Relaxed crystal structures

CsLaHg4 (P6/mmm), relaxed in r2SCAN:
{"group": "P6/mmm", "cell": {"a": 5.117, "c": 8.835}, "sites": [["La", "1a", 0, 0, 0], ["Cs", "1b", 0, 0, 0.5], ["Hg", "4h", "1/3", "2/3", 0.1809]]}

CsYHg4 (P6/mmm), relaxed in r2SCAN:
{"group": "P6/mmm", "cell": {"a": 4.982, "c": 8.838}, "sites": [["Y", "1a", 0, 0, 0], ["Cs", "1b", 0, 0, 0.5], ["Hg", "4h", "1/3", "2/3", 0.1746]]}

RbYHg4 (P6/mmm), relaxed in r2SCAN:
{"group": "P6/mmm", "cell": {"a": 4.961, "c": 8.418}, "sites": [["Y", "1a", 0, 0, 0], ["Rb", "1b", 0, 0, 0.5], ["Hg", "4h", "1/3", "2/3", 0.184]]}

CsLaHg2Cd2 (P-3m1), relaxed in r2SCAN:
{"group": "P-3m1", "cell": {"a": 5.105, "c": 9.033}, "sites": [["La", "1a", 0, 0, 0], ["Cs", "1b", 0, 0, 0.5], ["Hg", "2d", "1/3", "2/3", 0.1716], ["Cd", "2d", "1/3", "2/3", 0.8185]]}

CsLaHg2Zn2 (P-3m1), relaxed in r2SCAN:
{"group": "P-3m1", "cell": {"a": 4.893, "c": 8.961}, "sites": [["La", "1a", 0, 0, 0], ["Cs", "1b", 0, 0, 0.5], ["Hg", "2d", "1/3", "2/3", 0.1783], ["Zn", "2d", "1/3", "2/3", 0.8277]]}

CsLuHg4 (P6/mmm), relaxed in r2SCAN:
{"group": "P6/mmm", "cell": {"a": 4.919, "c": 8.872}, "sites": [["Lu", "1a", 0, 0, 0], ["Cs", "1b", 0, 0, 0.5], ["Hg", "4h", "1/3", "2/3", 0.1724]]}

CsYHg2Cd2 (P-3m1), relaxed in r2SCAN:
{"group": "P-3m1", "cell": {"a": 4.975, "c": 8.982}, "sites": [["Y", "1a", 0, 0, 0], ["Cs", "1b", 0, 0, 0.5], ["Hg", "2d", "1/3", "2/3", 0.1661], ["Cd", "2d", "1/3", "2/3", 0.8245]]}

CsAcHg4 (P6/mmm), relaxed in r2SCAN:
{"group": "P6/mmm", "cell": {"a": 5.201, "c": 8.907}, "sites": [["Ac", "1a", 0, 0, 0], ["Cs", "1b", 0, 0, 0.5], ["Hg", "4h", "1/3", "2/3", 0.1884]]}

CsLaHg2Cd2 (P-6m2), relaxed in r2SCAN:
{"group": "P-6m2", "cell": {"a": 5.091, "c": 9.074}, "sites": [["La", "1a", 0, 0, 0], ["Cs", "1b", 0, 0, 0.5], ["Hg", "2h", "1/3", "2/3", 0.1782], ["Cd", "2i", "2/3", "1/3", 0.1776]]}

CsLaHg2Cd2 (P63/mmc), relaxed in r2SCAN:
{"group": "P6_3/mmc", "cell": {"a": 5.097, "c": 18.126}, "sites": [["Cs", "2b", 0, 0, 0.25], ["La", "2a", 0, 0, 0], ["Hg", "4f", "1/3", "2/3", 0.0857], ["Cd", "4f", "1/3", "2/3", 0.5909]]}

CsLaHg2Cd2 (P-3m1), relaxed in r2SCAN:
{"group": "P-3m1", "cell": {"a": 5.118, "c": 17.852}, "sites": [["Cd", "2d", "1/3", "2/3", -0.0016], ["La", "2c", 0, 0, 0.1053], ["Hg", "2d", "1/3", "2/3", 0.1898], ["Cd", "2d", "1/3", "2/3", 0.8072], ["Cs", "2c", 0, 0, 0.3512], ["Hg", "2d", "1/3", "2/3", 0.5001]]}
